Relaxed structures: amorphous Ge27Sb13Se40S20

A learned potential made each cell by melting and quenching, and DFT then relaxed it at 0 K.

A cell of the glass, with its volume free (Ge26S19Sb12Se38), relaxed in r2SCAN+rVV10:
95
Lattice="13.9557 0 0 0 13.9557 0 0 0 13.9557" pbc="T T T"
Sb 6.851 5.289 0.004
Ge 10.391 13.906 0.04
Se 0.644 6.641 0.118
Se 6.052 10.539 0.071
Sb 5.198 2.908 0.221
Ge 9.532 8.958 0.237
Ge 4.015 11.713 0.546
Se 11.863 8.773 0.57
Se 3.302 4.663 0.702
Se 7.897 0.329 0.752
Ge 10.356 3.603 1.035
Se 0.752 13.612 1.019
Sb 1.009 3.676 1.71
Se 11.357 5.6 1.685
Se 4.585 13.706 1.757
S 2.696 10.452 1.866
Ge 6.335 9.431 2.143
S 11.059 13.471 2.222
S 4.932 7.693 2.314
Se 8.565 8.647 2.392
Ge 2.404 0.115 2.66
Ge 7.81 1.729 2.662
Se 5.94 3.149 2.734
Sb 8.968 12.407 2.851
S 9.662 2.932 3.052
S 13.481 10.51 3.441
Se 2.24 2.316 3.494
Se 2.472 6.053 3.859
Ge 3.612 10.908 3.85
Se 5.999 10.89 3.974
Ge 4.234 7.575 4.432
Se 7.746 0.208 4.477
S 11.274 8.24 4.741
Se 2.395 12.738 4.721
Se 13.167 5.056 5.132
Ge 13.372 8.951 5.071
Ge 12.722 11.845 5.087
Se 13.256 0.14 5.211
S 3.09 9.293 5.335
Se 10.303 11.844 5.288
Ge 10.756 0.473 5.444
Ge 0.812 6.844 5.353
S 6.003 6.903 5.657
S 9.512 5.472 5.993
Se 4.791 1.938 6.127
Ge 11.452 6.49 6.076
Ge 5.171 13.466 6.44
Ge 10.356 3.347 6.466
Sb 2.371 1.505 6.869
Se 13.507 10.487 6.895
Se 7.945 2.845 7.11
S 1.778 6.493 7.349
Ge 6.044 8.057 7.598
Se 6.276 10.367 7.655
Se 10.568 0.02 8.146
Ge 13.674 5.064 8.185
Se 12.252 7.141 8.185
Ge 8.729 10.067 8.345
S 6.807 13.374 8.262
Se 3.26 13.479 8.441
Ge 8.356 0.926 8.457
S 2.604 3.381 8.477
Ge 2.326 8.563 8.466
Se 11.065 3.899 8.892
Se 8.014 7.477 8.91
Se 4.412 7.213 9.105
S 13.868 1.107 9.199
Ge 8.48 4.001 9.453
Sb 4.767 1.179 9.9
Sb 11.579 1.599 10.082
Ge 1.218 2.701 10.1
S 8.314 11.158 10.406
S 8.366 1.831 10.487
S 1.215 7.839 10.482
Sb 13.513 10.811 10.607
Se 11.491 9.194 10.763
S 3.699 10.602 10.755
Se 13.871 4.487 10.878
Sb 6.452 7.992 11.086
Se 6.015 5.442 11.507
Ge 10.183 11.002 11.554
Se 11.932 12.673 11.615
Se 2.813 1.927 11.667
Ge 2.399 9.194 11.849
Se 5.44 13.502 11.764
Sb 2.341 5.842 12.237
Sb 3.005 12.567 12.153
Se 8.858 7.486 12.494
S 3.709 7.863 13.015
Se 0.699 10.426 12.965
Se 8.798 3.73 13.215
Sb 12.118 6.497 13.318
Ge 0.466 1.733 13.733
S 9.351 11.122 13.661
Se 11.804 2.139 13.755

A cell of the glass, with its volume free (Ge27S20Sb14Se40), relaxed in r2SCAN+rVV10:
101
Lattice="14.2793 0 0 0 14.2793 0 0 0 14.2793" pbc="T T T"
Se 13.235 1.604 0.019
S 11.212 9.689 0.012
S 2.433 2.392 0.122
Ge 0.336 3.701 0.101
Se 2.752 6.014 0.105
Se 4.526 14.013 0.074
Se 6.024 3.726 0.294
Se 12.458 6.109 0.357
Se 9.627 3.286 0.554
Ge 10.129 5.594 0.577
Ge 3.755 4.008 0.938
S 5.931 6.842 1.517
Sb 7.92 8.346 1.503
Se 8.821 11.768 1.558
Se 1.206 13.426 1.708
Ge 3.083 0.815 1.933
S 9.311 6.508 2.46
S 0.813 5.888 2.864
Se 6.884 1.348 2.991
S 3.874 4.034 3.164
S 11.979 4.574 3.156
Sb 2.403 7.692 3.216
Sb 6.369 3.835 3.272
Se 5.187 12.461 3.308
Ge 7.313 11.509 3.376
Ge 0.081 0.088 3.547
Se 12.032 0.767 3.457
Sb 10.597 11.994 3.51
Sb 13.04 6.975 3.61
Se 7.066 9.186 3.809
Se 1.001 2.272 3.951
Se 0.512 9.418 3.956
Ge 12.969 2.858 4.094
Se 10.764 9.665 4.682
Se 8.606 12.674 5.054
Ge 7.172 1.069 5.439
Se 14.084 12.962 5.464
S 3.226 0.135 5.618
S 2.813 7.235 5.661
S 5.724 3.129 5.802
Sb 5.357 13.244 5.82
Se 7.706 6.356 5.882
Se 3.298 10.741 5.95
Ge 0.596 4.796 6.093
Ge 1.596 9.06 6.101
Sb 10.894 5.125 6.232
Se 13.393 6.798 6.203
S 12.791 3.346 6.296
Ge 1.971 12.734 6.376
Se 9.401 2.881 6.511
Ge 7.437 4.189 6.788
Ge 10.184 10.232 6.935
Se 11.32 12.279 7.439
S 8.113 10.172 7.732
S 10.963 8.523 8.081
Ge 7.471 6.863 8.291
Se 0.661 9.164 8.251
Se 4.948 7.732 8.362
Ge 4.975 10.455 8.4
Ge 0.766 2.01 8.568
S 1.578 12.794 8.579
Se 3.579 1.987 8.665
Se 0.663 4.623 8.668
Se 12.161 1.516 8.793
Se 11.089 5.433 8.793
Se 8.363 14.086 8.809
S 6.965 4.649 8.913
Sb 3.339 4.52 9.01
Ge 2.41 10.712 9.143
Ge 9.041 8.769 9.444
Ge 10.318 12.875 9.527
Sb 10.307 3.167 9.727
Se 4.793 13.384 9.978
Ge 4.828 7.98 10.725
Sb 12.613 10.385 10.671
Ge 6.927 14.212 10.673
Se 6.029 10.016 10.819
Sb 12.166 14.242 10.886
Se 10.073 10.985 11.018
Se 0.681 1.795 11.055
Se 2.49 7.69 11.105
Se 12.506 7.847 11.099
Ge 3.292 1.794 11.243
S 3.184 4.219 11.445
S 1.902 11.286 11.422
Se 6.582 2.085 11.573
Se 11.886 4.141 11.661
Ge 0.559 4.217 11.755
S 5.914 6.599 12.116
S 10.269 0.83 12.218
Sb 4.881 12.069 12.258
Se 7.452 12.8 12.525
Ge 2.229 9.447 12.66
S 9.397 6.82 13.108
Ge 11.467 7.742 13.203
Ge 11.345 2.513 13.298
Sb 13.068 11.056 13.486
Sb 6.712 1.112 14.045
Ge 4.77 7.186 13.96
Se 4.148 9.494 14.126
Se 0.465 9.144 14.175

A cell of the glass, with its volume free (Ge27S20Sb12Se40), relaxed in r2SCAN+rVV10:
99
Lattice="14.0673 0 0 0 14.0673 0 0 0 14.0673" pbc="T T T"
Ge 1.165 6.991 0.026
Se 2.51 12.406 0.144
S 10.627 4.435 0.297
Se 9.668 9.087 0.27
Ge 8.42 4.305 0.389
S 13.076 10.695 0.375
Se 6.26 11.441 0.391
Sb 10.608 1.986 0.597
S 4.621 4.603 0.575
Ge 5.856 6.473 0.662
Se 2.021 2.27 1.071
S 1.491 8.893 1.216
Se 10.005 12.697 1.421
Se 8.147 2.216 1.491
S 7.819 6.059 1.629
S 1.491 5.608 1.738
S 4.698 7.84 1.963
Ge 2.331 7.407 2.934
Ge 6.54 11.285 2.86
Sb 3.701 1.868 3.082
Sb 11.613 8.951 3.163
Se 4.098 10.737 3.293
Se 5.937 13.805 3.3
Ge 10.833 11.563 3.393
S 13.067 2.159 3.586
Sb 10.463 5.235 3.728
Se 13.041 12.514 3.868
Se 2.183 14.048 4.051
Se 6.485 3.696 4.216
Se 9.618 7.694 4.189
Se 12.945 5.961 4.327
Se 2.343 3.954 4.456
Ge 4.146 12.771 4.455
Ge 8.623 2.431 4.562
Ge 13.976 3.891 4.604
Se 9.324 11.958 5.197
Sb 4.782 6.354 5.493
Se 12.385 9.11 5.648
Sb 13.358 0.762 5.654
Se 6.932 9.307 5.722
S 9.739 4.217 5.776
Ge 5.479 2.273 5.933
Ge 13.45 11.163 5.851
Sb 4.325 9.149 6.088
S 11.001 1.122 6.235
S 1.52 10.814 6.242
S 7.478 0.954 6.321
Sb 7.301 6.943 6.817
Se 4.589 12.669 6.811
Se 1.31 7.048 6.851
Ge 10.535 13.122 6.901
Se 13.871 3.355 6.961
Ge 2.256 3.687 7.04
Sb 2.102 12.875 7.553
S 5.887 3.745 7.821
Se 11.594 6.272 7.764
Se 12.605 12.284 7.772
Sb 3.466 5.99 7.965
Se 2.766 1.758 8.377
Se 9.728 9.838 8.393
Ge 7.942 1.057 8.498
Ge 13.796 6.779 8.577
Sb 5.405 9.663 8.72
Se 9.167 13.117 8.847
Se 9.277 2.958 8.916
Se 6.343 7.288 9.23
Ge 11.176 8.117 9.165
Ge 4.823 2.574 9.356
S 13.303 8.745 9.512
Se 6.122 0.693 10.007
Se 12.837 1.443 9.955
S 0.602 5.274 10.027
Se 3.183 9.459 10.091
Sb 2.875 11.999 10.366
Ge 10.769 2.433 10.688
Ge 9.471 9.948 10.75
Se 10.977 4.775 10.976
Se 0.368 11.668 10.952
Se 4.05 4.051 11.058
S 10.154 7.865 11.168
S 7.409 10.45 11.377
S 2.037 1.044 11.602
Se 10.859 11.716 11.615
Ge 13.186 5.122 11.714
Ge 13.968 1.538 12.026
Se 9.669 1.181 12.343
Se 7.478 4.238 12.284
Se 2.895 7.061 12.559
Ge 5.363 3.398 12.913
S 6.282 7.796 12.933
S 13.827 3.497 13.119
Se 13.059 7.028 13.116
Ge 0.305 12.208 13.252
Se 5.251 1.034 13.471
Ge 7.462 9.699 13.51
Se 13.134 0.104 13.719
Ge 2.885 0.674 13.66
Ge 10.921 11.112 13.889
Ge 3.746 8.979 13.951

A cell of the glass, with its volume free (Ge27S20Sb14Se40), relaxed in r2SCAN+rVV10:
101
Lattice="14.3237 0 0 0 14.3237 0 0 0 14.3237" pbc="T T T"
Sb 1.518 0.073 0.053
Ge 1.029 11.106 0.19
Se 1.365 4.977 0.552
S 9.086 2.872 0.839
S 6.131 10.844 0.931
Se 8.631 8.387 0.959
Sb 7.059 1.449 1.143
Sb 7.003 5.26 1.056
S 11.136 11.191 1.147
Se 3.877 13.853 1.29
Se 14.312 12.829 1.449
Se 2.566 9.912 1.56
Se 5.146 7.082 1.81
Ge 4.25 11.55 1.885
Se 5.501 3.367 2.029
Ge 6.591 8.93 2.025
Se 1.261 1.915 2.438
Ge 9.955 9.743 2.391
Ge 9.353 3.273 3.026
Ge 11.929 6.2 3.112
Se 8.548 5.464 3.284
Se 14.292 6.899 3.271
Se 11.643 2.787 3.446
S 11.26 8.473 3.736
Ge 13.544 9.311 3.703
S 7.718 12.77 3.723
Sb 2.262 0.094 3.821
Sb 9.741 14.238 3.936
S 8.11 1.757 4.111
S 4.477 11.666 4.078
S 6.868 9.216 4.225
Ge 8.505 10.752 4.168
Se 3.464 4.75 4.336
Ge 2.229 11.361 4.557
Se 12.355 12.025 4.61
Se 4.543 0.986 4.872
Ge 0.967 4.852 4.867
Ge 5.877 5.86 5.076
S 2.736 8.779 5.152
Se 0.287 0.488 5.797
Ge 12.009 3.382 5.79
S 11.855 5.741 5.755
Ge 4.319 3.135 5.875
S 6.375 3.88 6.203
Se 13.401 8.983 6.266
Se 8.395 6.849 6.448
Se 9.292 10.393 6.361
Ge 0.142 2.862 6.499
Ge 10.881 12.143 6.466
Se 9.862 14.266 6.519
Ge 13.853 11.481 6.619
Ge 1.262 8.145 6.76
Se 2.77 12.186 6.856
Se 1.176 5.856 7.149
Sb 4.336 9.408 7.06
Se 10.037 3.134 7.188
S 4.846 6.857 7.204
Ge 10.169 5.476 7.27
Sb 5.042 13.417 7.38
Se 3.227 3.14 7.973
S 12.139 11.747 8.207
Ge 6.829 7.012 8.263
Sb 0.78 14.223 8.34
Ge 3.312 0.815 8.551
Se 2.286 9.118 8.667
Se 14.043 2.27 8.823
Se 6.809 9.223 9.056
S 4.869 11.945 9.42
Se 10.695 6.197 9.475
Se 7.45 0.158 9.911
Se 7.112 5.323 9.852
Sb 13.294 6.066 9.878
Se 13.309 8.628 10.038
S 11.25 0.158 10.264
Se 3.595 0.778 10.929
Sb 9.619 9.04 10.943
Sb 11.979 2.304 11.252
Sb 5.527 13.342 11.284
S 1.73 6.802 11.533
Ge 6.385 8.837 11.481
Ge 0.913 9.048 11.488
Se 9.517 3.126 11.617
Se 1.585 3.263 11.653
Sb 7.941 6.742 11.849
Ge 8.262 1.155 11.893
Se 12.176 11.617 11.878
Se 4.226 9.217 12.159
Se 7.87 10.566 12.175
S 12.779 5.49 12.301
Ge 11.253 13.752 12.362
Ge 0.616 5.157 12.647
Se 1.9 12.242 12.69
S 4.687 5.364 12.874
Se 6.306 1.918 13
S 10.868 8.283 12.995
S 12.526 0.979 13.339
Se 9.102 13.755 13.359
Ge 3.352 7.217 13.496
Sb 3.259 3.535 13.701
Ge 11.892 10.106 13.652
Se 14.041 9.112 14.092

A cell of the glass, with its volume free (Ge27S20Sb12Se40), relaxed in r2SCAN+rVV10:
99
Lattice="14.0937 0 0 0 14.0937 0 0 0 14.0937" pbc="T T T"
Ge 13.3 8.327 0.145
Se 6.843 10.756 0.1
S 3.199 10.273 0.514
S 11.458 12.367 0.576
Se 0.931 4.976 0.731
Ge 10.707 6.667 0.827
Sb 2.271 1.874 1.095
Se 10.01 4.408 1.213
Sb 6.779 7.703 1.212
Ge 13.531 12.685 1.186
Se 9.246 8.396 1.482
Se 3.679 13.82 1.645
Se 0.295 10.68 2.123
Se 4.075 3.366 2.297
Se 12.469 7.146 2.256
Sb 5.898 11.491 2.344
Se 13.77 0.542 2.516
Se 9.976 1.039 2.619
Ge 2.393 5.034 2.601
Se 6.702 5.523 2.731
S 3.198 7.105 2.739
Se 8.369 11.829 3.084
Se 6.369 9.008 3.506
Se 6.309 1.123 3.713
Ge 11.833 0.186 3.784
Ge 8.295 14.027 3.928
Ge 11.811 3.925 4.227
Sb 5.098 6.791 4.332
Sb 2.999 10.584 4.418
Ge 13.708 11.113 4.384
Se 1.162 4.367 4.502
Se 11.566 12.121 4.667
Se 9.273 3.648 4.998
S 9.05 6.961 5.052
Se 13.465 8.922 5.197
S 12.278 1.702 5.431
S 1.308 12.108 5.391
S 3.351 1.258 5.55
Sb 3.515 3.759 5.625
Se 4.819 11.964 5.635
Sb 9.995 9.123 5.658
S 3.311 8.777 6.091
Ge 5.744 0.716 6.169
Se 8.976 13.96 6.242
Se 12.3 5.217 6.29
Ge 10.174 1.888 6.35
Ge 9.875 5.523 6.586
Se 7.907 10.324 6.778
Se 6.233 3.095 7.046
Ge 4.611 10.19 7.385
Ge 13.16 9.375 7.563
S 0.582 0.516 7.695
Ge 2.523 1.44 7.727
S 2.461 3.684 7.865
Se 11.045 8.239 7.894
Sb 6.616 6.806 8.201
Se 12.733 11.57 8.22
S 0.501 7.986 8.511
Se 10.5 2.264 8.596
Sb 12.93 3.273 8.633
Se 8.633 5.37 8.639
Se 2.51 11.29 8.773
Sb 9.028 10.396 9.099
Se 4.137 0.547 9.222
Ge 5.681 2.405 9.236
Ge 0.54 12.768 9.447
S 12.221 5.32 9.813
Ge 1.867 9.245 9.786
Se 3.803 7.883 9.876
Se 7.373 8.44 10.092
Ge 5.275 9.868 10.137
Se 7.543 12.335 10.154
S 7.525 1.846 10.275
Se 4.696 4.281 10.36
S 11.121 13.645 10.838
Se 13.444 2.038 11.046
Se 1.251 5.523 11.217
Ge 13.629 11.263 11.616
S 10.099 3.255 11.721
Ge 9.319 12.614 11.707
S 0.938 9.441 11.808
Sb 12.985 4.65 12.027
Ge 6.612 0.718 12.128
S 4.079 12.428 12.151
Se 9.816 10.374 12.336
Ge 5.834 4.637 12.402
S 7.761 5.833 12.467
Sb 11.326 1.237 12.588
Se 11.513 7.127 12.716
Se 3.13 2.375 12.791
Ge 4.782 10.287 12.813
Ge 2.484 4.674 13.009
S 8.659 0.044 13.224
Ge 8.775 4.015 13.332
Se 0.712 13.107 13.303
S 4.33 5.903 13.449
Ge 11.988 10.451 13.454
Se 6.705 2.827 13.803
Ge 2.93 12.377 14.007

A cell of the glass, with its volume free (Ge27S20Sb14Se40), relaxed in r2SCAN+rVV10:
101
Lattice="14.2741 0 0 0 14.2741 0 0 0 14.2741" pbc="T T T"
Sb 11.897 13.704 0.402
Ge 7.601 4.526 0.7
Ge 9.461 10.322 0.705
Ge 0.877 12.361 0.731
S 11.586 9.771 0.846
Se 5.311 5.809 1.024
Se 3.482 9.058 1.129
S 3.025 12.818 1.103
Se 9.223 12.757 1.092
Se 1.768 3.582 1.323
Ge 0.408 1.72 1.588
Se 12.452 2.648 1.633
Sb 4.105 2.854 2.162
Se 8.425 8.98 2.303
Ge 3.824 11.131 2.317
Se 13.76 11.745 2.462
S 8.854 5.378 2.567
Se 0.301 7.6 2.814
Se 5.992 11.708 2.822
Se 7.121 2.041 3.005
Ge 2.482 8.409 3.191
Sb 5.81 7.011 3.385
Se 1.325 0.53 3.467
S 10.702 11.458 3.695
Ge 8.063 3.957 4.056
S 3.52 6.754 4.235
Se 2.611 10.528 4.305
Ge 9.702 9.524 4.467
Sb 5.28 1.018 4.638
Ge 14.247 13.01 4.599
S 0.155 3.775 4.666
Se 12.227 0.281 4.843
Se 3.635 3.106 4.834
Ge 5.691 10.252 4.914
Ge 13.919 7.724 5.076
Se 6.298 5.136 5.174
Se 11.965 6.302 5.173
S 8.652 13.873 5.304
S 9.714 3.297 5.408
Ge 10.711 12.867 5.381
Ge 1.394 2.005 5.524
Se 13.522 9.977 5.546
S 7.945 10.457 5.843
Se 5.128 12.229 6.32
Ge 8.755 1.578 6.518
Sb 13.656 4.836 6.699
S 0.888 6.848 6.679
Se 6.442 1.863 6.905
Ge 10.399 7.624 6.872
Sb 7.308 7.585 6.994
Ge 7.424 12.404 7.195
Ge 11.951 9.626 7.308
Se 11.025 11.874 7.56
Se 4.854 8.167 7.696
Se 1.01 12.208 7.771
Sb 2.916 13.857 7.96
S 7.552 5.515 8.346
Sb 13.584 0.118 8.451
Se 12.065 2.517 8.71
Sb 10.02 1.052 8.841
Se 11.145 6.126 8.822
Se 8.572 8.938 8.954
Se 1.423 1.392 9.277
Se 13.228 9.563 9.359
Ge 4.943 9.141 9.848
Ge 3.716 12.007 9.829
Se 2.668 9.841 9.854
S 8.774 2.834 10.01
Se 6.035 11.216 10.073
Sb 8.662 6.649 10.165
Ge 12.562 7.445 10.208
Se 0.433 6.429 10.343
Se 5.836 0.531 10.431
Se 13.053 13.256 10.831
Se 5.747 7.427 11.367
Se 9.323 13.064 11.39
Ge 7.307 2.074 11.484
Sb 3.788 3.088 11.479
Sb 10.725 10.459 11.454
Sb 11.325 0.503 11.937
Se 6.162 4.104 11.888
Se 2.765 12.884 11.851
S 11.475 7.98 12.089
S 13.998 3.019 12.281
Ge 0.591 5.1 12.284
Ge 4.643 14.118 12.403
Se 2.928 5.276 12.579
S 8.697 9.945 12.915
Se 10.554 4.347 13.08
Se 0.341 10.816 13.266
Ge 8.085 13.463 13.379
S 8.139 1.428 13.493
S 3.906 1.641 13.508
S 8.267 6.393 13.547
Ge 12.276 11.266 13.55
Se 5.937 12.628 13.716
Ge 12.696 3.896 13.903
Sb 6.447 8.045 13.898
S 0.226 0.134 14.126
S 13.759 5.887 14.069
Ge 10.631 6.615 14.104
